Relaxed point defects in SrNiO3 (Pnma)

Each is one defect in a periodic cell, named by the atoms that it adds and removes. Nearby atoms may have rearranged, and its site needn't be the most stable one. Unless it was free, the lattice is the bulk crystal's, which may come from another functional.

O in place of one Sr atom (Ni16O49Sr15, charge -1, atomic moments summing to 0.9 μB), loosely relaxed in r2SCAN:
80
Lattice="0 5.4022 -9.224 0 5.4022 9.224 9.6609 5.4022 0" pbc="T T T"
O 7.976 10.649 -7.705
O 0.909 6.485 -7.022
Ni 9.196 9.439 -6.972
Ni 6.787 9.452 -6.953
O 0.781 5.317 -6.267
O 5.57 8.234 -6.212
Sr 3.525 6.759 -5.526
O 7.988 9.497 -5.535
Sr 8.289 12.213 -5.488
Sr 1.287 4.026 -3.79
O 1.692 6.735 -3.768
O 6.482 6.756 -3.781
Sr 6.06 9.44 -3.837
O 6.514 12.155 -3.748
O 8.92 7.997 -3.065
O 8.933 10.917 -3.063
O 8.931 13.383 -3.061
O 4.08 5.515 -3.038
O 4.077 7.983 -3.043
O 4.107 10.919 -3.035
Ni 0.461 6.748 -2.352
Ni 7.701 6.757 -2.353
Ni 2.875 6.748 -2.33
Ni 5.282 6.754 -2.34
Ni 5.299 12.158 -2.324
Ni 7.715 12.151 -2.33
O 1.67 2.607 -1.696
O 1.671 5.512 -1.616
O 6.513 5.523 -1.633
O 1.672 7.985 -1.626
O 6.511 7.988 -1.633
O 6.526 10.92 -1.611
O 6.532 13.388 -1.611
O 8.896 6.755 -0.953
O 4.092 6.755 -0.905
O 4.11 12.157 -0.911
O 8.942 12.151 -0.921
Sr 8.585 9.366 -0.788
Sr 3.552 9.521 -0.762
Sr 8.587 14.939 -0.822
Sr 3.529 3.968 -0.72
Sr 1.189 6.731 0.74
Sr 6.04 6.751 0.706
Sr 6.044 12.151 0.725
O 5.554 4.039 0.86
O 0.752 4.144 0.908
O 0.757 9.314 0.868
O 5.574 9.422 0.856
O 3.185 2.866 1.62
O 3.162 5.301 1.589
O 3.172 8.158 1.599
O 7.997 8.263 1.579
O 3.22 10.594 1.556
O 7.99 10.713 1.567
O 7.994 13.603 1.591
Ni 1.971 4.083 2.31
Ni 4.387 4.074 2.304
Ni 2.001 9.407 2.255
Ni 4.406 9.411 2.292
Ni 6.798 9.47 2.278
Ni 9.208 9.509 2.304
O 0.743 5.343 3.022
O 5.624 5.318 2.985
O 5.642 8.195 3.015
O 5.552 10.684 2.981
O 0.733 8.283 3.067
O 0.724 2.966 3.153
O 3.174 4.089 3.736
O 3.164 9.436 3.708
O 7.964 9.499 3.715
Sr 3.659 6.744 3.839
Sr 8.438 12.172 3.838
Sr 1.27 4.076 5.416
O 1.7 6.758 5.442
Sr 6.043 9.483 5.393
O 4.104 7.994 6.188
O 8.92 10.921 6.159
Ni 0.458 6.755 6.886
Ni 2.872 6.755 6.885
O 1.671 5.504 7.531

O in place of one Ni atom (Ni15O49Sr16, charge -2), loosely relaxed in r2SCAN:
80
Lattice="0 5.4022 -9.224 0 5.4022 9.224 9.6609 5.4022 0" pbc="T T T"
O 7.997 10.674 -7.671
Ni 6.805 9.453 -6.93
Ni 9.224 9.456 -6.91
O 0.745 5.299 -6.206
O 5.599 8.233 -6.213
O 7.992 9.46 -5.512
Sr 8.261 12.118 -5.486
Sr 3.736 6.782 -5.397
O 1.783 7.069 -3.772
Sr 6.184 9.498 -3.754
O 6.488 12.129 -3.769
Sr 1.086 4.145 -3.672
O 0.43 6.613 -3.691
O 6.53 6.73 -3.719
O 9.105 13.027 -3.191
O 4.07 5.585 -3.068
O 8.916 7.891 -3.007
O 4.124 8.053 -3.013
O 8.432 10.433 -2.958
O 4.065 10.982 -3.01
Ni 7.695 6.695 -2.27
Ni 5.266 6.77 -2.317
Ni 7.747 11.984 -2.291
Ni 5.295 12.227 -2.344
Ni 2.806 6.838 -2.24
O 6.577 13.448 -1.708
O 1.626 2.609 -1.57
O 1.819 5.467 -1.572
O 6.466 5.488 -1.576
O 6.529 7.955 -1.562
O 6.383 10.967 -1.565
O 1.841 8.18 -1.464
O 4.096 6.771 -0.885
O 4.118 12.267 -0.886
Sr 3.68 4.098 -0.817
O 8.922 6.7 -0.842
Sr 3.732 9.509 -0.781
Sr 8.507 14.742 -0.764
Sr 8.47 9.463 -0.728
O 8.615 12.045 -0.683
Sr 1.159 6.747 0.462
Sr 6.207 12.171 0.667
Sr 1.215 1.356 0.806
Sr 6.011 6.745 0.757
O 0.729 4.041 0.928
O 5.577 4.054 0.875
O 5.599 9.446 0.917
O 0.751 9.45 0.894
O 3.16 2.836 1.612
O 3.164 5.301 1.605
O 3.176 8.226 1.628
O 7.984 8.199 1.64
O 3.17 10.695 1.613
O 8.012 13.621 1.614
O 7.994 10.662 1.674
Ni 1.968 4.065 2.331
Ni 4.389 4.067 2.306
Ni 1.969 9.456 2.325
Ni 4.381 9.461 2.333
Ni 6.797 9.441 2.353
Ni 9.218 9.435 2.368
O 5.595 5.307 2.996
O 5.558 8.21 3.049
O 5.596 10.689 3.044
O 0.763 2.81 3.052
O 0.745 5.268 3.075
O 0.748 8.242 3.052
O 3.175 4.076 3.74
Sr 3.572 6.775 3.83
O 7.981 9.425 3.788
O 3.144 9.48 3.754
Sr 8.485 12.144 3.849
Sr 6.011 9.477 5.406
Sr 1.357 4.13 5.523
O 1.665 6.762 5.526
O 4.069 8.048 6.169
O 8.934 10.828 6.266
Ni 2.876 6.815 6.94
Ni 0.456 6.718 6.96
O 1.727 5.565 7.697

O in place of one Ni atom (Ni15O49Sr16, charge -4), loosely relaxed in r2SCAN:
80
Lattice="0 5.4022 -9.224 0 5.4022 9.224 9.6609 5.4022 0" pbc="T T T"
O 8.01 10.705 -7.613
Ni 6.818 9.477 -6.897
Ni 9.233 9.46 -6.924
O 0.767 5.282 -6.237
O 5.626 8.244 -6.197
O 8.026 9.456 -5.492
Sr 3.888 6.748 -5.404
Sr 8.376 12.148 -5.249
O 2.087 6.788 -3.909
O 0.68 6.722 -3.825
Sr 1.077 4.319 -3.685
O 6.571 6.756 -3.717
Sr 1.05 9.162 -3.681
Sr 6.206 9.536 -3.728
O 6.34 12.156 -3.698
O 4.213 5.51 -3.016
O 4.218 8.001 -3.005
O 8.922 7.993 -3.004
O 8.408 10.69 -3.021
O 3.997 10.918 -3.025
O 8.41 13.622 -3.014
Ni 2.922 6.757 -2.271
Ni 5.345 6.752 -2.284
Ni 7.73 6.753 -2.267
Ni 5.168 12.157 -2.273
Ni 7.587 12.155 -2.249
O 1.628 2.591 -1.57
O 1.896 5.415 -1.569
O 1.896 8.093 -1.558
O 6.562 5.507 -1.549
O 6.562 7.993 -1.541
O 6.286 10.891 -1.511
O 6.287 13.416 -1.507
Sr 3.74 4.035 -0.826
O 4.178 6.747 -0.844
O 8.94 6.747 -0.848
Sr 3.742 9.475 -0.83
Sr 8.466 9.576 -0.809
O 3.974 12.153 -0.842
Sr 8.457 14.734 -0.805
O 8.571 12.153 -0.687
Sr 1.17 6.752 0.389
Sr 6.177 12.152 0.693
Sr 1.23 1.348 0.778
Sr 6.064 6.75 0.794
O 0.749 4.05 0.869
O 5.598 4.09 0.908
O 0.749 9.45 0.864
O 5.596 9.407 0.91
O 3.189 2.832 1.602
O 3.185 5.303 1.615
O 3.186 8.197 1.612
O 8.009 8.194 1.609
O 3.19 10.668 1.602
O 7.994 10.661 1.624
O 7.994 13.64 1.62
Ni 1.981 4.062 2.306
Ni 4.397 4.073 2.329
Ni 1.98 9.435 2.301
Ni 4.397 9.425 2.329
Ni 6.818 9.421 2.328
Ni 9.232 9.438 2.304
O 0.766 2.809 2.991
O 0.754 5.27 3.018
O 5.586 5.308 3.05
O 0.754 8.222 3.007
O 5.582 8.186 3.047
O 5.626 10.653 3.03
O 3.154 4.055 3.736
O 3.149 9.445 3.735
O 8.025 9.437 3.734
Sr 3.536 6.747 3.867
Sr 8.553 12.152 3.867
O 1.622 6.763 5.49
Sr 6.207 9.37 5.497
O 3.998 7.998 6.203
O 8.923 10.921 6.213
Ni 0.442 6.754 6.926
Ni 2.802 6.755 6.922
O 1.629 5.512 7.645

O in place of one Ni atom (Ni15O49Sr16, charge -1, atomic moments summing to 0.9 μB), loosely relaxed in r2SCAN:
80
Lattice="0 5.4022 -9.224 0 5.4022 9.224 9.6609 5.4022 0" pbc="T T T"
O 7.998 10.659 -7.689
Ni 6.806 9.439 -6.948
Ni 9.225 9.442 -6.928
O 0.735 5.288 -6.211
O 5.599 8.228 -6.213
O 7.991 9.441 -5.533
Sr 8.231 12.114 -5.528
Sr 3.73 6.781 -5.382
O 0.428 6.624 -3.755
O 1.77 7.089 -3.773
Sr 6.18 9.485 -3.752
Sr 1.069 4.117 -3.733
O 6.49 6.728 -3.708
O 6.512 12.12 -3.725
O 9.103 13.02 -3.255
O 4.02 5.575 -3.034
O 8.902 7.893 -3.017
O 4.078 8.037 -2.981
O 8.435 10.425 -2.994
O 4.1 10.984 -2.976
Ni 7.677 6.696 -2.274
Ni 5.228 6.759 -2.298
Ni 7.79 11.978 -2.31
Ni 5.33 12.223 -2.297
Ni 2.753 6.847 -2.223
O 6.635 13.434 -1.666
O 1.633 2.614 -1.578
O 1.737 5.506 -1.576
O 6.449 5.491 -1.573
O 6.502 7.949 -1.562
O 1.804 8.183 -1.455
O 6.447 10.975 -1.513
O 8.919 6.706 -0.855
O 4.051 6.76 -0.863
O 4.123 12.265 -0.863
Sr 3.645 4.092 -0.793
Sr 3.714 9.512 -0.768
O 8.804 12.024 -0.819
Sr 8.529 14.795 -0.769
Sr 8.487 9.411 -0.746
Sr 1.242 6.775 0.605
Sr 1.215 1.358 0.811
Sr 5.993 6.746 0.758
Sr 6.089 12.168 0.751
O 5.565 4.047 0.871
O 0.745 4.052 0.917
O 0.766 9.446 0.89
O 5.587 9.448 0.919
O 3.165 2.837 1.622
O 3.175 5.303 1.613
O 3.185 8.226 1.644
O 7.989 8.211 1.617
O 3.177 10.696 1.628
O 7.991 10.678 1.638
O 8.012 13.601 1.579
Ni 1.971 4.069 2.332
Ni 4.393 4.067 2.314
Ni 6.802 9.45 2.337
Ni 9.219 9.449 2.346
Ni 1.972 9.455 2.331
Ni 4.387 9.461 2.346
O 0.758 2.825 3.044
O 5.616 5.3 2.996
O 0.748 8.229 3.04
O 5.601 10.692 3.045
O 0.745 5.284 3.056
O 5.582 8.214 3.054
O 3.178 4.082 3.747
O 7.986 9.441 3.767
O 3.146 9.477 3.766
Sr 8.451 12.139 3.838
Sr 3.604 6.774 3.851
Sr 6.022 9.481 5.416
Sr 1.331 4.153 5.485
O 1.684 6.769 5.527
O 4.108 8.037 6.202
O 8.925 10.841 6.254
Ni 0.454 6.726 6.95
Ni 2.888 6.815 6.95
O 1.723 5.57 7.688

O in place of one Ni atom (Ni15O49Sr16, charge -3, atomic moments summing to 0.9 μB), loosely relaxed in r2SCAN:
80
Lattice="0 5.4022 -9.224 0 5.4022 9.224 9.6609 5.4022 0" pbc="T T T"
O 8.014 10.696 -7.621
Ni 6.822 9.464 -6.907
Ni 9.237 9.458 -6.911
O 0.764 5.289 -6.204
O 5.623 8.233 -6.204
O 8.017 9.446 -5.497
Sr 3.837 6.758 -5.402
Sr 8.351 12.133 -5.302
O 1.957 6.827 -3.853
Sr 6.181 9.52 -3.758
Sr 1.104 4.213 -3.687
O 0.605 6.737 -3.653
O 6.556 6.747 -3.725
O 6.35 12.161 -3.731
O 8.436 10.665 -3.052
O 8.552 13.502 -3.056
O 4.179 5.518 -3.039
O 4.192 8.007 -3.024
O 8.918 7.971 -3.005
O 4.002 10.929 -3.021
Ni 7.714 6.74 -2.275
Ni 2.898 6.768 -2.259
Ni 5.321 6.753 -2.304
Ni 7.616 12.122 -2.272
Ni 5.193 12.172 -2.298
O 1.618 2.59 -1.572
O 1.889 5.42 -1.563
O 6.539 5.499 -1.566
O 6.546 7.986 -1.558
O 6.348 13.43 -1.567
O 1.891 8.109 -1.547
O 6.319 10.908 -1.546
O 4.155 6.752 -0.865
O 4.004 12.173 -0.857
Sr 3.734 4.039 -0.818
O 8.923 6.739 -0.849
Sr 3.746 9.481 -0.811
Sr 8.483 9.552 -0.805
Sr 8.491 14.729 -0.8
O 8.573 12.128 -0.702
Sr 1.169 6.75 0.425
Sr 6.18 12.156 0.684
Sr 1.213 1.349 0.792
Sr 6.065 6.75 0.775
O 0.75 4.043 0.892
O 5.597 4.075 0.9
O 5.6 9.425 0.911
O 0.756 9.455 0.885
O 3.186 2.827 1.61
O 3.182 5.296 1.618
O 3.183 8.212 1.622
O 8.01 8.198 1.619
O 3.188 10.681 1.615
O 8.006 10.663 1.633
O 8.011 13.635 1.616
Ni 1.983 4.057 2.318
Ni 4.401 4.066 2.322
Ni 1.983 9.446 2.319
Ni 4.399 9.439 2.33
Ni 6.819 9.432 2.33
Ni 9.234 9.437 2.323
O 0.769 2.808 3.024
O 0.76 5.27 3.036
O 5.595 5.301 3.033
O 0.761 8.227 3.029
O 5.585 8.197 3.042
O 5.623 10.667 3.034
O 3.164 4.054 3.744
O 8.014 9.443 3.744
O 3.156 9.459 3.75
Sr 3.555 6.754 3.855
Sr 8.517 12.151 3.853
Sr 1.172 3.938 5.518
O 1.622 6.746 5.5
Sr 6.145 9.4 5.451
O 3.999 8.004 6.196
O 8.917 10.899 6.226
Ni 0.434 6.742 6.938
Ni 2.809 6.762 6.929
O 1.638 5.517 7.66

Sr in place of one O atom (Ni16O47Sr17, charge +2), loosely relaxed in r2SCAN:
80
Lattice="0 5.4022 -9.224 0 5.4022 9.224 9.6609 5.4022 0" pbc="T T T"
O 7.91 10.613 -7.739
Ni 6.764 9.355 -6.969
Ni 9.197 9.492 -6.941
O 0.725 5.405 -6.262
O 5.573 8.138 -6.227
O 7.946 9.458 -5.537
Sr 3.836 6.685 -5.337
Sr 0.251 7.455 -5.163
Sr 1.254 4.056 -3.822
O 6.516 6.753 -3.751
Sr 6.07 9.4 -3.789
O 1.804 6.832 -3.7
O 6.471 12.194 -3.667
O 8.988 11.043 -3.125
O 4.11 5.532 -3.003
O 4.12 8.018 -2.987
O 8.922 8.017 -3.039
O 4.059 10.94 -2.996
O 8.986 13.478 -2.975
Ni 0.504 6.807 -2.277
Ni 2.923 6.78 -2.262
Ni 5.316 6.757 -2.317
Ni 7.726 6.764 -2.328
Ni 5.292 12.168 -2.266
Ni 7.732 12.186 -2.313
O 1.679 2.662 -1.6
O 6.533 5.518 -1.624
O 1.699 5.557 -1.593
O 6.524 7.991 -1.61
O 6.548 10.925 -1.609
O 6.527 13.375 -1.555
O 1.735 8.017 -1.526
O 4.12 6.758 -0.879
O 8.931 6.79 -0.904
O 4.09 12.18 -0.853
O 8.957 12.151 -0.906
Sr 3.639 4.069 -0.761
Sr 8.496 9.465 -0.791
Sr 8.515 14.871 -0.799
Sr 3.713 9.478 -0.716
Sr 1.295 1.338 0.635
Sr 6.008 6.722 0.606
O 0.765 4.119 0.836
Sr 1.216 6.776 0.786
Sr 6.019 12.123 0.777
O 5.53 3.951 0.87
O 5.596 9.401 0.893
O 0.756 9.492 0.88
O 8.078 8.179 1.546
O 3.078 2.79 1.596
O 3.264 5.309 1.574
O 3.132 8.247 1.61
O 3.236 10.692 1.612
O 7.903 10.698 1.576
O 8.043 13.594 1.591
Ni 9.262 9.512 2.225
Ni 4.331 3.971 2.298
Ni 1.923 4.096 2.253
Ni 4.402 9.421 2.32
Ni 6.839 9.392 2.286
Ni 1.974 9.509 2.304
O 5.527 5.184 3.013
O 0.758 5.283 3.02
O 5.576 8.136 2.998
O 0.745 8.309 3.033
O 5.639 10.594 3.046
Sr 7.323 6.566 3.452
O 3.079 3.968 3.72
O 8.071 9.309 3.703
O 3.167 9.47 3.734
Sr 3.539 6.758 3.778
Sr 8.475 12.138 3.826
Sr 6.117 9.465 5.426
O 1.71 6.83 5.506
Sr 1.657 4.296 5.669
O 4.124 8.016 6.24
O 8.975 10.955 6.194
Ni 0.467 6.816 6.912
Ni 2.892 6.827 6.944
O 1.699 5.606 7.687

Sr in place of one O atom (Ni16O47Sr17, charge +4), loosely relaxed in r2SCAN:
80
Lattice="0 5.4022 -9.224 0 5.4022 9.224 9.6609 5.4022 0" pbc="T T T"
O 7.937 10.614 -7.743
Ni 6.791 9.362 -6.986
Ni 9.213 9.483 -6.942
O 0.737 5.391 -6.263
O 5.575 8.16 -6.25
O 7.949 9.461 -5.545
Sr 3.861 6.671 -5.296
Sr 0.25 7.396 -5.138
Sr 1.277 4.054 -3.821
O 6.487 6.761 -3.752
Sr 6.063 9.409 -3.778
O 1.805 6.837 -3.688
O 6.452 12.201 -3.676
O 8.985 11.054 -3.15
O 4.098 5.531 -2.984
O 4.095 8.022 -2.97
O 8.914 8.018 -3.043
O 4.049 10.939 -2.999
O 8.984 13.486 -2.978
Ni 0.495 6.807 -2.273
Ni 5.302 6.764 -2.307
Ni 7.711 6.765 -2.333
Ni 5.28 12.166 -2.272
Ni 7.722 12.194 -2.327
Ni 2.909 6.775 -2.24
O 1.664 2.657 -1.599
O 1.676 5.549 -1.571
O 6.518 5.523 -1.629
O 6.516 8.003 -1.616
O 6.546 10.93 -1.616
O 6.514 13.378 -1.564
O 1.721 8.011 -1.505
O 4.109 6.757 -0.857
O 8.915 6.788 -0.909
Sr 8.533 9.455 -0.876
O 8.939 12.141 -0.912
O 4.079 12.18 -0.855
Sr 3.675 4.057 -0.819
Sr 8.513 14.88 -0.812
Sr 3.74 9.476 -0.724
Sr 1.307 1.272 0.619
Sr 6.048 6.744 0.568
Sr 1.209 6.864 0.749
Sr 6.02 12.143 0.743
O 0.754 3.957 0.929
O 5.545 3.962 0.851
O 5.603 9.438 0.889
O 0.768 9.475 0.882
O 8.06 8.225 1.524
O 3.095 2.825 1.584
O 3.179 5.273 1.573
O 3.148 8.248 1.615
O 3.231 10.699 1.616
O 7.981 10.678 1.619
O 8.054 13.586 1.592
Ni 9.186 9.518 2.224
Ni 4.382 3.978 2.28
Ni 1.991 4.115 2.254
Ni 4.395 9.44 2.31
Ni 6.798 9.408 2.288
Ni 1.98 9.503 2.312
O 5.533 5.207 2.968
O 5.592 8.166 2.979
O 0.757 8.288 3.034
O 5.642 10.618 3.032
O 0.742 5.092 3.144
Sr 7.313 6.563 3.45
O 3.115 4.013 3.693
O 8.052 9.332 3.688
O 3.183 9.478 3.733
Sr 3.572 6.811 3.84
Sr 8.482 12.195 3.888
Sr 6.12 9.476 5.446
O 1.695 6.82 5.502
Sr 1.677 4.28 5.705
O 4.108 8.012 6.229
O 8.956 10.954 6.189
Ni 0.456 6.808 6.908
Ni 2.878 6.82 6.943
O 1.687 5.598 7.682

Sr in place of one O atom (Ni16O47Sr17, charge +3, atomic moments summing to 0.9 μB), loosely relaxed in r2SCAN:
80
Lattice="0 5.4022 -9.224 0 5.4022 9.224 9.6609 5.4022 0" pbc="T T T"
O 7.923 10.616 -7.739
Ni 6.776 9.363 -6.979
Ni 9.204 9.489 -6.941
O 0.732 5.399 -6.261
O 5.574 8.149 -6.24
O 7.945 9.462 -5.542
Sr 3.849 6.672 -5.313
Sr 0.248 7.429 -5.139
Sr 1.263 4.053 -3.815
O 6.503 6.759 -3.751
Sr 6.068 9.407 -3.78
O 1.808 6.835 -3.689
O 6.464 12.201 -3.673
O 8.987 11.054 -3.143
O 4.106 5.531 -2.993
O 4.111 8.018 -2.976
O 8.918 8.019 -3.041
O 4.057 10.94 -3.001
O 8.988 13.483 -2.972
Ni 0.501 6.806 -2.273
Ni 5.311 6.759 -2.312
Ni 7.721 6.766 -2.331
Ni 5.288 12.168 -2.271
Ni 7.727 12.191 -2.319
Ni 2.92 6.777 -2.245
O 1.674 2.657 -1.599
O 6.529 5.521 -1.626
O 1.69 5.552 -1.578
O 6.522 7.997 -1.613
O 6.547 10.928 -1.615
O 6.521 13.377 -1.559
O 1.73 8.011 -1.51
O 4.12 6.753 -0.864
O 8.925 6.79 -0.907
O 8.948 12.144 -0.908
O 4.086 12.179 -0.856
Sr 3.662 4.056 -0.807
Sr 8.509 9.463 -0.828
Sr 8.51 14.877 -0.808
Sr 3.725 9.477 -0.725
Sr 1.304 1.295 0.618
Sr 6.048 6.748 0.586
Sr 1.196 6.826 0.769
Sr 6.024 12.128 0.757
O 0.766 4.04 0.885
O 5.534 3.962 0.859
O 5.598 9.422 0.888
O 0.759 9.483 0.881
O 8.065 8.198 1.536
O 3.087 2.803 1.587
O 3.213 5.281 1.581
O 3.138 8.244 1.61
O 3.231 10.695 1.613
O 7.922 10.701 1.592
O 8.046 13.594 1.589
Ni 1.978 4.121 2.245
Ni 9.22 9.518 2.225
Ni 4.359 3.968 2.291
Ni 4.398 9.43 2.314
Ni 6.821 9.403 2.285
Ni 1.976 9.504 2.308
O 5.523 5.194 2.992
O 5.578 8.149 2.985
O 0.748 8.297 3.032
O 5.637 10.604 3.041
O 0.758 5.185 3.085
Sr 7.311 6.57 3.449
O 3.097 3.983 3.709
O 8.057 9.309 3.699
O 3.172 9.471 3.734
Sr 3.56 6.793 3.82
Sr 8.474 12.162 3.851
Sr 6.121 9.471 5.435
O 1.703 6.824 5.504
Sr 1.653 4.281 5.687
O 4.117 8.014 6.234
O 8.966 10.956 6.188
Ni 0.461 6.814 6.909
Ni 2.886 6.822 6.942
O 1.694 5.601 7.681

Sr in place of one O atom (Ni16O47Sr17, charge +1, atomic moments summing to 1 μB), loosely relaxed in r2SCAN:
80
Lattice="0 5.4022 -9.224 0 5.4022 9.224 9.6609 5.4022 0" pbc="T T T"
O 7.927 10.629 -7.734
Ni 6.781 9.365 -6.964
Ni 9.2 9.493 -6.941
O 0.726 5.404 -6.256
O 5.604 8.147 -6.224
O 7.963 9.47 -5.53
Sr 3.823 6.728 -5.364
Sr 0.226 7.442 -5.143
Sr 1.246 4.055 -3.828
O 6.534 6.76 -3.753
Sr 6.079 9.401 -3.806
O 1.807 6.848 -3.707
O 6.488 12.21 -3.667
O 8.997 11.056 -3.13
O 4.116 5.542 -3.022
O 4.129 8.026 -2.993
O 8.926 8.025 -3.03
O 4.072 10.95 -3.01
O 8.997 13.492 -2.948
Ni 0.513 6.812 -2.27
Ni 2.929 6.786 -2.275
Ni 5.322 6.763 -2.325
Ni 7.732 6.77 -2.324
Ni 5.301 12.172 -2.27
Ni 7.741 12.189 -2.304
O 1.689 2.664 -1.606
O 6.537 5.522 -1.626
O 1.71 5.554 -1.604
O 6.525 7.991 -1.605
O 6.553 10.923 -1.619
O 1.743 8.013 -1.523
O 6.535 13.373 -1.545
O 4.12 6.762 -0.901
O 8.944 6.789 -0.903
O 8.972 12.139 -0.896
O 4.092 12.175 -0.863
Sr 8.509 14.876 -0.783
Sr 3.631 4.078 -0.726
Sr 3.687 9.482 -0.724
Sr 8.478 9.461 -0.732
Sr 1.31 1.367 0.64
Sr 5.921 6.689 0.64
Sr 1.252 6.674 0.821
Sr 5.99 12.139 0.795
O 0.774 4.018 0.874
O 5.57 3.965 0.857
O 5.558 9.422 0.881
O 0.751 9.494 0.874
O 3.377 5.401 1.524
O 8 8.184 1.519
O 3.148 2.784 1.587
O 3.114 8.251 1.595
O 3.211 10.698 1.608
O 7.851 10.743 1.564
O 8.051 13.601 1.589
Ni 1.933 3.981 2.321
Ni 4.352 4.007 2.28
Ni 4.377 9.429 2.316
Ni 6.805 9.413 2.271
Ni 9.23 9.448 2.25
Ni 1.96 9.506 2.298
O 5.558 5.197 3.024
O 5.536 8.139 2.99
O 0.741 8.292 3.026
O 0.758 5.163 3.127
O 5.6 10.606 3.051
Sr 7.305 6.603 3.43
O 3.154 3.974 3.73
Sr 3.526 6.732 3.737
O 8.01 9.288 3.706
O 3.147 9.468 3.732
Sr 8.474 12.095 3.791
Sr 6.092 9.474 5.417
O 1.715 6.843 5.497
Sr 1.649 4.314 5.617
O 4.133 8.026 6.245
O 8.979 10.961 6.193
Ni 0.473 6.82 6.91
Ni 2.899 6.831 6.933
O 1.706 5.607 7.671

Sr in place of one O atom (Ni16O47Sr17, charge -1, atomic moments summing to 2.9 μB), loosely relaxed in r2SCAN:
80
Lattice="0 5.4022 -9.224 0 5.4022 9.224 9.6609 5.4022 0" pbc="T T T"
O 7.895 10.645 -7.679
Ni 9.142 9.45 -6.954
Ni 6.756 9.384 -6.945
O 5.574 8.146 -6.255
O 0.514 5.36 -6.208
Sr 1.954 7.069 -5.98
O 7.941 9.383 -5.524
Sr 4.483 6.6 -4.88
Sr 1.148 4.087 -3.848
O 6.568 6.733 -3.812
O 1.698 6.813 -3.712
Sr 6.132 9.443 -3.733
O 6.46 12.132 -3.668
O 8.881 8.005 -3.114
O 4.07 10.942 -3.035
O 8.878 10.942 -3.011
O 8.846 13.416 -3.028
O 4.103 8.042 -2.858
O 4.075 5.506 -2.789
Ni 7.689 6.762 -2.35
Ni 0.413 6.798 -2.313
Ni 5.249 12.161 -2.278
Ni 7.67 12.152 -2.271
Ni 2.842 6.811 -2.202
Ni 5.279 6.767 -2.115
O 1.649 2.647 -1.725
O 6.556 5.519 -1.551
O 1.607 5.576 -1.579
O 6.553 7.997 -1.567
O 1.596 8.058 -1.588
O 6.458 10.916 -1.553
O 6.472 13.379 -1.545
O 8.932 6.784 -0.984
O 4.009 12.18 -0.895
O 8.915 12.188 -0.883
Sr 8.432 14.854 -0.755
Sr 3.609 4.116 -0.745
O 3.858 6.831 -0.669
Sr 3.613 9.474 -0.705
Sr 8.41 9.493 -0.676
Sr 1.212 1.417 0.4
O 0.75 4.077 0.821
Sr 5.878 6.731 0.821
Sr 1.275 6.772 0.774
Sr 5.938 12.086 0.81
O 5.539 4.032 0.882
O 5.541 9.38 0.91
O 0.697 9.522 0.86
O 3.096 2.927 1.473
O 8.072 8.139 1.532
O 7.841 10.719 1.517
O 7.983 13.593 1.535
O 3.399 5.474 1.616
O 3.081 8.354 1.642
O 2.978 10.908 1.586
Ni 1.936 4.185 2.221
Ni 4.349 4.046 2.314
Ni 6.846 9.355 2.286
Ni 9.279 9.378 2.289
Ni 1.906 9.574 2.303
Ni 4.38 9.468 2.373
O 0.719 5.264 3.042
O 0.719 8.281 2.999
O 5.605 5.194 3.1
O 5.746 8.027 3.084
O 5.712 10.556 3.082
O 3.075 3.967 3.721
Sr 7.962 6.694 3.67
O 8.075 9.325 3.704
Sr 8.425 12.081 3.703
Sr 3.684 6.788 3.809
O 3.078 9.662 3.763
Sr 1.25 4.186 5.448
O 1.689 6.797 5.396
Sr 6.297 9.373 5.461
O 8.907 10.932 6.13
O 4.11 8.013 6.191
Ni 0.429 6.797 6.794
Ni 2.858 6.798 6.845
O 1.651 5.558 7.53

Sr in place of one Ni atom (Ni15O48Sr17, charge -2), loosely relaxed in r2SCAN:
80
Lattice="0 5.4022 -9.224 0 5.4022 9.224 9.6609 5.4022 0" pbc="T T T"
O 8.068 10.7 -7.624
Ni 6.88 9.458 -6.917
Ni 9.291 9.457 -6.908
O 0.819 5.282 -6.199
O 5.668 8.235 -6.223
O 8.059 9.453 -5.503
Sr 3.807 6.753 -5.399
Sr 8.207 12.154 -5.39
O 2.002 6.753 -3.903
Sr 1.498 4.016 -3.779
O 6.541 6.753 -3.753
Sr 6.159 9.48 -3.796
O 8.233 10.742 -3.088
O 8.233 13.569 -3.088
O 4.196 5.501 -3.034
O 4.197 8.006 -3.034
O 8.872 8.008 -3.016
O 3.809 10.889 -3.047
Sr 0.276 6.752 -2.404
Ni 2.965 6.753 -2.311
Ni 5.327 6.753 -2.316
Ni 7.685 6.753 -2.301
Ni 4.975 12.155 -2.313
Ni 7.3 12.155 -2.297
O 1.524 2.598 -1.563
O 6.518 5.506 -1.579
O 6.518 8 -1.578
O 6.089 10.887 -1.573
O 1.959 5.392 -1.524
O 1.959 8.115 -1.524
O 4.193 6.755 -0.864
O 3.843 12.156 -0.854
Sr 3.8 4.02 -0.81
O 8.859 6.754 -0.848
Sr 3.802 9.486 -0.811
Sr 8.364 9.486 -0.765
Sr 8.36 14.824 -0.763
O 8.29 12.157 -0.707
Sr 1.409 6.753 0.703
Sr 6.141 12.155 0.712
Sr 1.233 1.35 0.776
Sr 6.076 6.752 0.751
O 0.801 4.056 0.881
O 5.67 4.07 0.879
O 0.8 9.448 0.882
O 5.669 9.435 0.878
O 3.246 2.83 1.589
O 3.251 5.296 1.595
O 3.25 8.21 1.594
O 8.068 8.208 1.598
O 3.245 10.677 1.589
O 8.064 10.678 1.615
O 8.064 13.632 1.615
Ni 2.042 4.052 2.297
Ni 4.468 4.064 2.296
Ni 4.467 9.441 2.296
Ni 6.879 9.448 2.306
Ni 9.291 9.45 2.315
Ni 2.042 9.453 2.297
O 0.819 2.819 3.024
O 0.83 5.282 3.016
O 5.665 5.306 3.01
O 0.83 8.222 3.015
O 5.663 8.198 3.008
O 5.668 10.671 3.001
O 3.252 4.064 3.709
O 3.252 9.441 3.708
O 8.059 9.453 3.72
Sr 3.731 6.752 3.876
Sr 8.552 12.155 3.863
Sr 1.495 4.089 5.445
O 6.111 6.752 5.449
Sr 6.16 9.429 5.428
O 1.533 6.753 5.47
O 3.81 8.021 6.178
O 8.872 10.902 6.208
Ni 0.349 6.754 6.933
Ni 2.668 6.753 6.933
O 1.524 5.506 7.66
O 6.089 8.021 7.651
